Relaxed structures from a DFT study of the D023 Al3Zr(114) / 7.7 F atoms per nm² / D023 Al3Zr(114) junction

They can include metastable forms and reference structures, such as a clean host or a free molecule. Learned potentials proposed many of the starting structures, and made any amorphous part.

The stack (Al117F9Zr39), relaxed in r2SCAN under constraints:
165
Lattice="10.6865 0 0 2.9968 10.9143 0 0 0 35" pbc="T T F"
Zr 3.944 4.786 6.5
Zr 5.442 10.243 6.5
Al 5.217 0.035 6.559
Zr 7.989 0.741 6.619
Al 10.935 1.399 6.559
Al 3.1 2.083 6.564
Al 5.966 2.763 6.559
Al 8.832 3.443 6.555
Al 11.684 4.128 6.559
Al 6.716 5.492 6.559
Zr 9.487 6.198 6.619
Al 12.433 6.856 6.559
Al 4.599 7.54 6.564
Al 7.465 8.22 6.559
Al 10.331 8.901 6.555
Al 13.183 9.585 6.559
Al 9.581 0.303 8.919
Al 1.747 0.987 8.924
Zr 4.693 1.646 8.865
Al 7.465 2.352 8.924
Al 2.496 3.716 8.924
Al 5.348 4.4 8.929
Al 8.214 5.08 8.924
Al 11.08 5.761 8.919
Al 3.245 6.445 8.924
Zr 6.191 7.103 8.865
Al 8.963 7.809 8.924
Al 3.994 9.173 8.924
Al 6.846 9.857 8.929
Al 9.712 10.538 8.924
Zr 10.237 3.058 8.983
Zr 11.735 8.515 8.983
Zr 6.971 3.94 11.2
Al 4.741 6.031 11.234
Al 7.655 6.679 11.241
Al 5.45 8.784 11.225
Al 3.23 0.582 11.263
Al 6.122 1.258 11.292
Al 9.008 1.948 11.315
Al 1.177 2.613 11.274
Al 4.01 3.294 11.293
Al 9.738 4.642 11.299
Al 10.478 7.386 11.285
Al 2.632 8.087 11.271
Zr 8.446 9.415 11.281
Al 11.236 10.133 11.29
Zr 1.798 5.383 11.424
Zr 3.304 10.837 11.404
Al 6.176 5.569 13.448
Al 6.881 8.26 13.421
Al 4.755 0.221 13.554
Zr 7.779 0.864 13.61
Zr 9.208 6.242 13.582
Al 9.988 9.054 13.645
Al 10.531 1.52 13.74
Al 5.502 2.852 13.675
Al 11.206 4.245 13.721
Al 3.422 4.939 13.73
Al 11.981 7.022 13.729
Zr 4.007 7.689 13.679
Al 12.752 9.724 13.728
Zr 2.558 2.262 13.758
Al 8.309 3.616 13.778
Al 4.965 10.375 13.767
F 6.996 8.315 15.22
F 9.546 9.085 15.528
F 7.755 10.761 15.506
F 8.757 6.737 15.763
Al 6.995 2.438 16.033
Al 11.008 5.896 16.038
Al 9.288 0.431 16.101
Al 1.454 1.051 16.131
Zr 10.042 3.143 16.093
Al 2.115 3.785 16.137
Zr 4.823 4.437 16.093
Al 3.042 6.604 16.147
Al 3.718 9.384 16.053
Al 4.137 1.64 16.182
Zr 11.707 8.598 16.171
F 6.576 5.78 16.254
Al 9.534 10.806 16.254
Al 7.338 7.33 16.641
F 8.838 4.762 17.254
F 5.781 8.006 17.277
F 8.127 8.743 17.357
Zr 6.877 4.458 18.236
F 7.578 6.577 18.224
Al 3.02 0.626 18.486
Al 0.901 2.706 18.537
Al 3.776 3.426 18.512
Zr 1.729 5.431 18.496
Zr 3.208 10.896 18.483
Zr 5.788 1.478 18.644
Al 8.721 1.993 18.628
Al 2.523 8.18 18.553
Al 10.95 10.24 18.582
Al 4.454 6.04 18.67
Al 5.256 8.975 18.732
Al 10.487 7.551 18.779
Al 8.031 9.737 18.826
Al 9.737 4.717 18.884
Al 7.419 0.973 20.934
Al 10.279 1.649 20.946
Zr 2.555 2.299 20.869
Al 5.329 3.121 20.863
Al 6.063 5.769 20.867
Al 8.827 6.461 20.853
Zr 4.005 7.772 20.939
Al 6.789 8.449 20.884
Al 12.492 9.804 20.929
Al 4.573 0.357 21.002
Zr 8.122 3.716 21.045
Al 3.177 5.057 20.96
Al 11.804 7.072 21.044
Al 4.595 10.549 21.003
Al 11.108 4.343 21.099
Zr 9.582 9.19 21.082
Zr 4.793 4.626 23.247
Zr 6.289 10.088 23.239
Al 1.09 1.247 23.342
Al 6.784 2.596 23.313
Al 9.672 3.276 23.338
Al 7.544 5.341 23.311
Al 5.443 7.378 23.342
Al 8.287 8.052 23.32
Al 11.186 8.728 23.333
Al 3.327 9.42 23.342
Zr 8.815 0.577 23.383
Al 3.939 1.933 23.351
Al 1.865 3.948 23.365
Zr 10.313 6.033 23.392
Al 2.605 6.692 23.355
Al 9.047 10.791 23.351
Zr 5.547 1.481 25.635
Zr 7.046 6.938 25.635
Al 10.436 0.138 25.689
Al 2.601 0.822 25.694
Al 8.319 2.187 25.694
Al 3.35 3.551 25.694
Al 6.202 4.235 25.699
Al 9.068 4.915 25.694
Al 11.934 5.595 25.689
Al 4.1 6.279 25.694
Al 9.817 7.644 25.694
Al 4.849 9.008 25.694
Al 7.701 9.692 25.699
Al 10.567 10.372 25.694
Zr 11.091 2.893 25.753
Zr 12.589 8.35 25.753
Zr 7.795 3.798 28
Zr 9.293 9.255 28
Al 4.1 0.411 28.059
Al 6.952 1.095 28.064
Al 9.817 1.775 28.059
Al 1.997 2.455 28.054
Al 4.849 3.139 28.059
Al 10.567 4.504 28.059
Zr 2.652 5.21 28.118
Al 5.598 5.868 28.059
Al 8.45 6.552 28.064
Al 11.316 7.232 28.059
Al 3.495 7.913 28.054
Al 6.347 8.597 28.059
Al 12.065 9.961 28.059
Zr 4.15 10.667 28.118

The stack (Al117F9Zr39), relaxed in r2SCAN under constraints:
165
Lattice="10.6865 0 0 2.9968 10.9143 0 0 0 35" pbc="T T F"
Zr 3.944 4.786 6.5
Zr 5.442 10.243 6.5
Al 5.217 0.035 6.559
Zr 7.989 0.741 6.619
Al 10.935 1.399 6.559
Al 3.1 2.083 6.564
Al 5.966 2.763 6.559
Al 8.832 3.443 6.555
Al 11.684 4.128 6.559
Al 6.716 5.492 6.559
Zr 9.487 6.198 6.619
Al 12.433 6.856 6.559
Al 4.599 7.54 6.564
Al 7.465 8.22 6.559
Al 10.331 8.901 6.555
Al 13.183 9.585 6.559
Al 9.581 0.303 8.919
Al 1.747 0.987 8.924
Zr 4.693 1.646 8.865
Al 7.465 2.352 8.924
Al 2.496 3.716 8.924
Al 5.348 4.4 8.929
Al 8.214 5.08 8.924
Al 11.08 5.761 8.919
Al 3.245 6.445 8.924
Zr 6.191 7.103 8.865
Al 8.963 7.809 8.924
Al 3.994 9.173 8.924
Al 6.846 9.857 8.929
Al 9.712 10.538 8.924
Zr 10.237 3.058 8.983
Zr 11.735 8.515 8.983
Zr 6.979 3.954 11.246
Zr 8.461 9.404 11.222
Al 3.242 0.589 11.27
Al 6.082 1.271 11.311
Al 9.002 1.949 11.301
Al 1.169 2.618 11.28
Al 4.02 3.3 11.296
Al 9.751 4.644 11.266
Al 4.77 6.012 11.293
Al 7.554 6.717 11.261
Al 10.502 7.395 11.289
Al 2.699 8.066 11.256
Al 5.483 8.767 11.259
Al 11.245 10.159 11.255
Zr 1.827 5.357 11.386
Zr 3.3 10.838 11.382
Zr 9.157 6.254 13.438
Al 6.894 8.345 13.544
Al 10.079 9.095 13.515
Al 4.707 0.204 13.552
Zr 7.735 0.854 13.61
Al 12.061 7.037 13.617
Al 10.507 1.535 13.708
Al 5.527 2.9 13.71
Al 8.413 3.583 13.726
Al 11.221 4.25 13.687
Al 3.446 4.946 13.705
Al 6.292 5.613 13.7
Zr 4.093 7.686 13.732
Al 12.726 9.668 13.742
Al 4.872 10.405 13.679
Zr 2.566 2.254 13.766
F 9.573 8.031 14.946
F 11.63 6.867 15.557
Al 6.231 0.08 15.813
F 9.345 5.914 15.834
Al 9.322 0.395 15.99
Al 1.338 1.133 16.111
Al 4.167 1.802 16.139
Al 7.093 2.547 16.114
Zr 10.043 3.111 16.07
Al 2.068 3.877 16.141
Al 7.656 5.07 16.12
Al 5.75 7.235 16.081
Al 3.521 9.256 16.068
Zr 6.305 10.031 16.059
Zr 4.835 4.531 16.195
Al 2.921 6.63 16.163
F 8.353 9.526 16.196
Al 10.14 7.373 16.538
F 10.981 8.864 16.824
F 8.714 7.663 17.474
F 9.708 10.658 17.649
F 10.77 6.504 17.881
Al 2.665 8.094 18.441
Al 11.253 9.967 18.358
Al 2.953 0.606 18.497
Al 0.79 2.73 18.527
Al 3.654 3.352 18.529
Al 5.278 8.832 18.495
Zr 3.172 10.858 18.457
Zr 5.653 1.415 18.61
Al 8.644 1.966 18.582
Al 6.479 4.038 18.583
Zr 1.748 5.369 18.612
Al 4.472 6.04 18.591
Zr 7.191 6.722 18.618
Al 9.283 4.525 18.688
F 10.198 8.776 19.092
Al 4.497 0.162 20.893
Al 7.348 0.83 20.88
Zr 2.456 2.209 20.853
Al 8.862 6.306 20.909
Zr 3.988 7.668 20.898
Al 6.768 8.367 20.896
Al 4.585 10.437 20.94
Al 10.191 1.576 20.955
Al 5.193 2.92 20.959
Zr 7.95 3.598 21.048
Al 10.94 4.286 20.967
Al 3.113 4.963 21.015
Al 5.963 5.642 20.969
Al 12.493 9.77 21.027
Al 11.772 6.987 21.101
Zr 9.527 9.057 21.093
Zr 6.218 9.974 23.226
Al 1.015 1.139 23.337
Al 3.854 1.814 23.344
Al 6.712 2.486 23.329
Al 9.618 3.175 23.319
Al 1.76 3.857 23.343
Zr 4.723 4.516 23.27
Al 7.476 5.237 23.331
Al 5.378 7.276 23.345
Al 8.969 10.701 23.342
Zr 8.744 0.491 23.397
Zr 10.245 5.931 23.414
Al 2.529 6.591 23.377
Al 8.217 7.949 23.352
Al 11.113 8.637 23.359
Al 3.267 9.324 23.353
Zr 5.472 1.379 25.645
Zr 6.971 6.836 25.645
Al 10.361 0.036 25.699
Al 2.526 0.72 25.704
Al 8.244 2.085 25.704
Al 3.276 3.449 25.704
Al 6.128 4.133 25.709
Al 8.993 4.813 25.704
Al 11.859 5.494 25.699
Al 4.025 6.178 25.704
Al 9.743 7.542 25.704
Al 4.774 8.906 25.704
Al 7.626 9.59 25.709
Al 10.492 10.27 25.704
Zr 11.016 2.791 25.763
Zr 12.515 8.248 25.763
Zr 7.72 3.696 28.009
Zr 9.218 9.153 28.009
Al 4.025 0.309 28.069
Al 6.877 0.993 28.073
Al 9.743 1.673 28.069
Al 1.922 2.354 28.064
Al 4.774 3.038 28.069
Al 10.492 4.402 28.069
Zr 2.577 5.108 28.128
Al 5.523 5.766 28.069
Al 8.375 6.45 28.073
Al 11.241 7.13 28.069
Al 3.42 7.811 28.064
Al 6.272 8.495 28.069
Al 11.99 9.859 28.069
Zr 4.076 10.565 28.128

The stack (Al117F9Zr39), relaxed in r2SCAN under constraints:
165
Lattice="10.6865 0 0 2.9968 10.9143 0 0 0 35" pbc="T T F"
Zr 3.944 4.786 6.5
Zr 5.442 10.243 6.5
Al 5.217 0.035 6.559
Zr 7.989 0.741 6.619
Al 10.935 1.399 6.559
Al 3.1 2.083 6.564
Al 5.966 2.763 6.559
Al 8.832 3.443 6.555
Al 11.684 4.128 6.559
Al 6.716 5.492 6.559
Zr 9.487 6.198 6.619
Al 12.433 6.856 6.559
Al 4.599 7.54 6.564
Al 7.465 8.22 6.559
Al 10.331 8.901 6.555
Al 13.183 9.585 6.559
Al 9.581 0.303 8.919
Al 1.747 0.987 8.924
Zr 4.693 1.646 8.865
Al 7.465 2.352 8.924
Al 2.496 3.716 8.924
Al 5.348 4.4 8.929
Al 8.214 5.08 8.924
Al 11.08 5.761 8.919
Al 3.245 6.445 8.924
Zr 6.191 7.103 8.865
Al 8.963 7.809 8.924
Al 3.994 9.173 8.924
Al 6.846 9.857 8.929
Al 9.712 10.538 8.924
Zr 10.237 3.058 8.983
Zr 11.735 8.515 8.983
Zr 6.973 3.954 11.243
Al 7.577 6.71 11.249
Al 10.482 7.371 11.227
Al 5.467 8.768 11.247
Al 3.246 0.594 11.284
Al 6.078 1.269 11.313
Al 8.994 1.937 11.292
Al 1.166 2.619 11.278
Al 4.009 3.309 11.297
Al 9.751 4.623 11.264
Al 4.755 6.025 11.299
Al 2.652 8.076 11.291
Zr 8.449 9.405 11.254
Al 11.238 10.128 11.285
Zr 1.809 5.368 11.384
Zr 3.31 10.838 11.388
Zr 9.186 6.24 13.432
Al 6.942 8.333 13.526
Al 4.76 0.257 13.63
Zr 7.748 0.862 13.58
Al 10.081 8.996 13.567
Al 10.488 1.518 13.707
Al 5.515 2.919 13.695
Al 8.38 3.591 13.74
Al 11.218 4.28 13.729
Al 3.399 4.961 13.729
Al 6.255 5.617 13.679
Al 11.972 7.05 13.659
Al 4.938 10.382 13.661
Zr 2.545 2.263 13.761
Zr 4.063 7.686 13.761
Al 12.73 9.694 13.751
F 7.535 8.426 15.251
F 9.091 6.486 15.654
F 9.913 8.922 15.71
F 11.52 6.999 15.77
Al 9.368 10.841 15.845
Zr 9.973 3.058 16.044
Al 9.139 0.346 16.104
Al 1.28 1.098 16.079
Al 4.14 1.829 16.088
Al 7.026 2.457 16.122
Al 2.04 3.862 16.132
Al 7.709 5.036 16.118
Al 3.464 9.269 16.096
Zr 6.312 10.036 16.121
Zr 4.84 4.548 16.199
Al 2.781 6.6 16.16
Al 5.479 7.257 16.238
Al 10.09 7.488 16.752
F 8.324 10.127 17.088
F 8.625 7.759 17.627
F 10.406 6.115 17.843
F 11.237 8.416 17.766
Al 2.393 8.143 18.407
Al 2.837 0.676 18.52
Al 8.541 2.041 18.496
Al 11.395 2.731 18.507
Al 3.632 3.347 18.518
Al 5.172 8.877 18.532
Zr 3.139 10.896 18.458
Zr 5.6 1.337 18.563
Al 6.393 4.038 18.567
Al 9.249 4.618 18.557
Zr 1.687 5.322 18.594
Al 4.342 6.054 18.59
Zr 7.043 6.753 18.63
Al 11.069 10.376 18.69
F 9.564 9.492 18.944
Zr 2.342 2.269 20.844
Al 4.351 0.234 20.903
Al 7.202 0.964 20.936
Al 10.075 1.615 20.918
Al 5.114 2.956 20.917
Al 10.84 4.334 20.929
Al 8.761 6.41 20.893
Zr 3.869 7.712 20.855
Al 6.647 8.424 20.897
Al 4.466 10.485 20.945
Zr 7.881 3.696 20.989
Al 3.003 5.015 20.997
Al 5.852 5.691 20.956
Al 11.601 7.063 20.984
Al 12.366 9.791 20.968
Zr 9.416 9.161 21.065
Zr 4.615 4.571 23.242
Zr 6.104 10.032 23.218
Al 0.905 1.2 23.314
Al 3.755 1.869 23.317
Al 6.619 2.557 23.303
Al 9.515 3.236 23.284
Al 1.651 3.915 23.321
Al 7.371 5.3 23.3
Al 2.402 6.654 23.322
Al 5.264 7.333 23.316
Al 8.111 8.01 23.323
Al 11.021 8.687 23.322
Al 3.158 9.375 23.326
Al 8.859 10.766 23.325
Zr 8.641 0.545 23.375
Zr 10.135 5.993 23.388
Zr 5.365 1.439 25.618
Zr 6.864 6.896 25.618
Al 10.254 0.096 25.672
Al 2.419 0.78 25.677
Al 8.137 2.145 25.677
Zr 10.909 2.851 25.737
Al 3.169 3.509 25.677
Al 6.021 4.193 25.682
Al 8.886 4.873 25.677
Al 11.752 5.553 25.672
Al 3.918 6.237 25.677
Al 9.636 7.602 25.677
Zr 12.407 8.308 25.737
Al 4.667 8.966 25.677
Al 7.519 9.65 25.682
Al 10.385 10.33 25.677
Al 3.918 0.369 28.042
Al 6.77 1.053 28.047
Al 9.636 1.733 28.042
Al 1.815 2.413 28.037
Al 4.667 3.097 28.042
Zr 7.613 3.756 27.983
Al 10.385 4.462 28.042
Al 5.416 5.826 28.042
Al 8.268 6.51 28.047
Al 11.134 7.19 28.042
Al 3.313 7.871 28.037
Al 6.165 8.555 28.042
Zr 9.111 9.213 27.983
Al 11.883 9.919 28.042
Zr 2.47 5.168 28.101
Zr 3.969 10.625 28.101

The stack (Al117F9Zr39), relaxed in r2SCAN under constraints:
165
Lattice="10.6865 0 0 2.9968 10.9143 0 0 0 35" pbc="T T F"
Zr 3.944 4.786 6.5
Zr 5.442 10.243 6.5
Al 5.217 0.035 6.559
Zr 7.989 0.741 6.619
Al 10.935 1.399 6.559
Al 3.1 2.083 6.564
Al 5.966 2.763 6.559
Al 8.832 3.443 6.555
Al 11.684 4.128 6.559
Al 6.716 5.492 6.559
Zr 9.487 6.198 6.619
Al 12.433 6.856 6.559
Al 4.599 7.54 6.564
Al 7.465 8.22 6.559
Al 10.331 8.901 6.555
Al 13.183 9.585 6.559
Al 9.581 0.303 8.919
Al 1.747 0.987 8.924
Zr 4.693 1.646 8.865
Al 7.465 2.352 8.924
Al 2.496 3.716 8.924
Al 5.348 4.4 8.929
Al 8.214 5.08 8.924
Al 11.08 5.761 8.919
Al 3.245 6.445 8.924
Zr 6.191 7.103 8.865
Al 8.963 7.809 8.924
Al 3.994 9.173 8.924
Al 6.846 9.857 8.929
Al 9.712 10.538 8.924
Zr 10.237 3.058 8.983
Zr 11.735 8.515 8.983
Zr 6.97 3.937 11.205
Al 4.741 6.028 11.232
Al 7.66 6.678 11.246
Al 5.455 8.786 11.228
Al 3.228 0.581 11.259
Al 6.122 1.257 11.299
Al 8.999 1.946 11.318
Al 1.181 2.613 11.266
Al 4.014 3.293 11.295
Al 9.736 4.653 11.296
Al 10.484 7.398 11.292
Al 2.648 8.084 11.262
Zr 8.444 9.42 11.273
Al 11.231 10.114 11.318
Zr 1.802 5.38 11.41
Zr 3.3 10.841 11.391
Al 6.156 5.56 13.445
Al 6.9 8.262 13.41
Al 4.741 0.209 13.557
Zr 7.762 0.848 13.637
Zr 9.22 6.275 13.602
Al 10.523 1.525 13.734
Zr 2.565 2.246 13.747
Al 5.497 2.849 13.685
Al 11.209 4.227 13.689
Al 3.379 4.945 13.744
Al 11.99 7.046 13.693
Zr 4.014 7.686 13.679
Al 9.948 9.051 13.71
Al 12.761 9.732 13.704
Al 8.296 3.617 13.782
Al 4.939 10.379 13.754
F 6.792 8.335 15.209
F 7.789 10.727 15.474
F 8.536 6.744 15.604
Al 11.148 5.79 15.935
Al 6.993 2.443 16.045
Al 9.33 0.448 16.079
Al 1.457 1.048 16.129
Zr 10.043 3.172 16.092
Al 2.139 3.729 16.145
Zr 4.803 4.459 16.085
Al 3.015 6.653 16.143
Zr 11.57 8.635 16.1
Al 3.657 9.374 16.065
Al 4.154 1.644 16.175
Al 9.577 10.797 16.195
F 6.504 5.806 16.341
Al 7.282 7.395 16.632
F 8.825 4.822 17.24
F 9.885 7.695 17.229
F 7.921 8.949 17.225
F 5.699 7.963 17.337
Zr 6.878 4.511 18.238
F 7.615 6.68 18.208
Zr 0.192 0.019 18.485
Al 3.008 0.669 18.489
Al 0.893 2.735 18.542
Al 3.785 3.457 18.51
Zr 1.743 5.442 18.495
Zr 5.785 1.525 18.641
Al 8.712 2.04 18.62
Al 2.406 8.229 18.569
Al 10.942 10.322 18.621
Al 4.442 6.097 18.692
Al 5.21 9.017 18.738
Al 8.018 9.769 18.805
Al 9.74 4.751 18.861
Al 10.409 7.542 18.904
Al 7.407 1.021 20.94
Zr 2.549 2.339 20.871
Al 5.322 3.16 20.868
Al 6.05 5.813 20.871
Al 8.789 6.492 20.881
Zr 3.978 7.815 20.941
Al 6.77 8.495 20.877
Al 4.56 0.393 20.994
Al 10.269 1.692 20.954
Zr 8.112 3.754 21.046
Al 3.166 5.096 20.975
Al 12.484 9.857 20.951
Al 4.578 10.592 21.009
Al 11.096 4.384 21.095
Al 11.819 7.115 21.092
Zr 9.572 9.228 21.075
Zr 6.277 10.13 23.24
Al 1.083 1.291 23.349
Al 6.777 2.638 23.319
Al 9.664 3.318 23.342
Zr 4.786 4.666 23.252
Al 7.534 5.381 23.318
Al 5.433 7.42 23.344
Al 8.273 8.092 23.322
Al 11.171 8.775 23.346
Al 3.316 9.466 23.347
Zr 8.806 0.622 23.391
Al 3.931 1.973 23.354
Al 1.856 3.988 23.369
Zr 10.303 6.075 23.399
Al 2.601 6.733 23.372
Al 9.036 10.834 23.352
Zr 5.538 1.523 25.64
Zr 7.036 6.98 25.64
Al 10.427 0.18 25.695
Al 2.592 0.865 25.699
Al 8.31 2.229 25.699
Al 3.341 3.593 25.699
Al 6.193 4.277 25.704
Al 9.059 4.957 25.699
Al 11.925 5.638 25.695
Al 4.09 6.322 25.699
Al 9.808 7.686 25.699
Al 4.84 9.05 25.699
Al 7.692 9.734 25.704
Al 10.558 10.415 25.699
Zr 11.082 2.935 25.759
Zr 12.58 8.392 25.759
Zr 7.786 3.84 28.005
Zr 9.284 9.297 28.005
Al 4.09 0.453 28.064
Al 6.942 1.137 28.069
Al 9.808 1.817 28.064
Al 1.988 2.498 28.059
Al 4.84 3.182 28.064
Al 10.558 4.546 28.064
Zr 2.643 5.252 28.123
Al 5.589 5.91 28.064
Al 8.441 6.594 28.069
Al 11.307 7.275 28.064
Al 3.486 7.955 28.059
Al 6.338 8.639 28.064
Al 12.056 10.003 28.064
Zr 4.141 10.709 28.123

The stack (Al117F9Zr39), relaxed in r2SCAN under constraints:
165
Lattice="10.6865 0 0 2.9968 10.9143 0 0 0 35" pbc="T T F"
Zr 3.944 4.786 6.5
Zr 5.442 10.243 6.5
Al 5.217 0.035 6.559
Zr 7.989 0.741 6.619
Al 10.935 1.399 6.559
Al 3.1 2.083 6.564
Al 5.966 2.763 6.559
Al 8.832 3.443 6.555
Al 11.684 4.128 6.559
Al 6.716 5.492 6.559
Zr 9.487 6.198 6.619
Al 12.433 6.856 6.559
Al 4.599 7.54 6.564
Al 7.465 8.22 6.559
Al 10.331 8.901 6.555
Al 13.183 9.585 6.559
Al 9.581 0.303 8.919
Al 1.747 0.987 8.924
Zr 4.693 1.646 8.865
Al 7.465 2.352 8.924
Al 2.496 3.716 8.924
Al 5.348 4.4 8.929
Al 8.214 5.08 8.924
Al 11.08 5.761 8.919
Al 3.245 6.445 8.924
Zr 6.191 7.103 8.865
Al 8.963 7.809 8.924
Al 3.994 9.173 8.924
Al 6.846 9.857 8.929
Al 9.712 10.538 8.924
Zr 10.237 3.058 8.983
Zr 11.735 8.515 8.983
Zr 6.979 3.952 11.201
Al 4.718 6.031 11.216
Al 7.664 6.688 11.227
Al 5.446 8.787 11.22
Al 3.246 0.577 11.289
Al 6.106 1.272 11.314
Al 9.012 1.938 11.318
Al 1.192 2.602 11.287
Al 4.018 3.288 11.295
Al 9.755 4.629 11.288
Al 10.481 7.387 11.276
Al 2.619 8.083 11.269
Zr 8.449 9.418 11.264
Al 11.232 10.135 11.295
Zr 1.792 5.375 11.431
Zr 3.304 10.825 11.413
Al 6.173 5.613 13.394
Al 6.888 8.332 13.403
Al 4.813 0.259 13.591
Zr 9.198 6.232 13.555
Al 9.95 9.04 13.637
Zr 7.769 0.873 13.655
Al 5.527 2.898 13.661
Al 8.484 3.56 13.687
Al 11.243 4.216 13.741
Al 3.425 4.921 13.718
Zr 3.969 7.686 13.686
Al 12.737 9.719 13.73
Al 10.561 1.495 13.751
Zr 2.611 2.213 13.786
Al 11.933 6.984 13.759
Al 4.952 10.352 13.788
F 7.004 8.623 15.203
F 8.407 6.651 15.518
F 9.464 9.1 15.557
F 5.973 6.336 15.654
Al 9.287 0.381 16.123
Al 4.276 1.563 16.104
Al 7.204 2.413 16.091
Zr 10.136 3.055 16.148
Zr 4.811 4.487 16.115
Zr 11.652 8.579 16.131
Al 3.68 9.332 16.081
Al 1.498 0.994 16.157
Al 2.15 3.708 16.168
Al 10.837 5.733 16.153
Al 2.862 6.518 16.15
Al 9.47 10.838 16.165
F 7.012 4.253 16.262
Al 7.136 7.378 16.471
F 10.034 7.235 17.1
F 5.674 8.077 17.26
F 8.034 8.595 17.399
F 7.432 6.295 17.817
Al 3.019 0.554 18.498
Al 3.834 3.34 18.546
Zr 6.882 4.318 18.486
Zr 3.195 10.842 18.5
Zr 5.792 1.345 18.605
Al 8.733 1.982 18.569
Al 0.986 2.6 18.568
Zr 1.796 5.3 18.565
Al 2.45 8.105 18.572
Al 10.962 10.186 18.603
Al 4.493 5.957 18.71
Al 9.766 4.552 18.758
Al 5.212 8.93 18.785
Al 8.003 9.614 18.83
Al 10.444 7.416 18.902
Al 8.788 6.32 20.821
Al 7.436 0.867 20.927
Zr 2.568 2.193 20.907
Al 5.341 3.009 20.893
Al 6.049 5.662 20.944
Al 6.773 8.348 20.9
Al 4.572 0.248 21.013
Al 10.284 1.561 20.958
Al 3.201 4.949 21
Zr 3.988 7.674 20.955
Al 12.488 9.717 20.957
Al 4.574 10.462 21.039
Zr 8.133 3.59 21.123
Al 11.093 4.253 21.061
Al 11.838 6.97 21.101
Zr 9.574 9.072 21.077
Al 6.777 2.481 23.347
Zr 4.791 4.518 23.291
Al 8.277 7.944 23.334
Zr 6.286 9.984 23.262
Zr 8.812 0.473 23.4
Al 1.093 1.146 23.368
Al 3.94 1.822 23.379
Al 9.691 3.168 23.363
Al 1.858 3.844 23.377
Al 7.538 5.234 23.351
Zr 10.303 5.93 23.402
Al 2.605 6.588 23.393
Al 5.438 7.275 23.368
Al 11.171 8.626 23.359
Al 3.322 9.318 23.365
Al 9.045 10.681 23.368
Al 10.435 0.033 25.715
Al 2.6 0.718 25.72
Zr 5.546 1.376 25.661
Al 8.318 2.082 25.72
Al 3.35 3.446 25.72
Al 6.202 4.13 25.725
Al 9.068 4.81 25.72
Al 11.933 5.491 25.715
Al 4.099 6.175 25.72
Zr 7.045 6.833 25.661
Al 9.817 7.539 25.72
Al 4.848 8.903 25.72
Al 7.7 9.587 25.725
Al 10.566 10.268 25.72
Zr 11.09 2.788 25.779
Zr 12.589 8.245 25.779
Zr 7.794 3.693 28.025
Zr 9.292 9.15 28.025
Al 4.099 0.306 28.085
Al 6.951 0.99 28.089
Al 9.817 1.67 28.085
Al 1.996 2.351 28.08
Al 4.848 3.035 28.085
Al 10.566 4.399 28.085
Zr 2.651 5.105 28.144
Al 5.597 5.763 28.085
Al 8.449 6.447 28.089
Al 11.315 7.128 28.085
Al 3.494 7.808 28.08
Al 6.346 8.492 28.085
Al 12.064 9.856 28.085
Zr 4.15 10.562 28.144
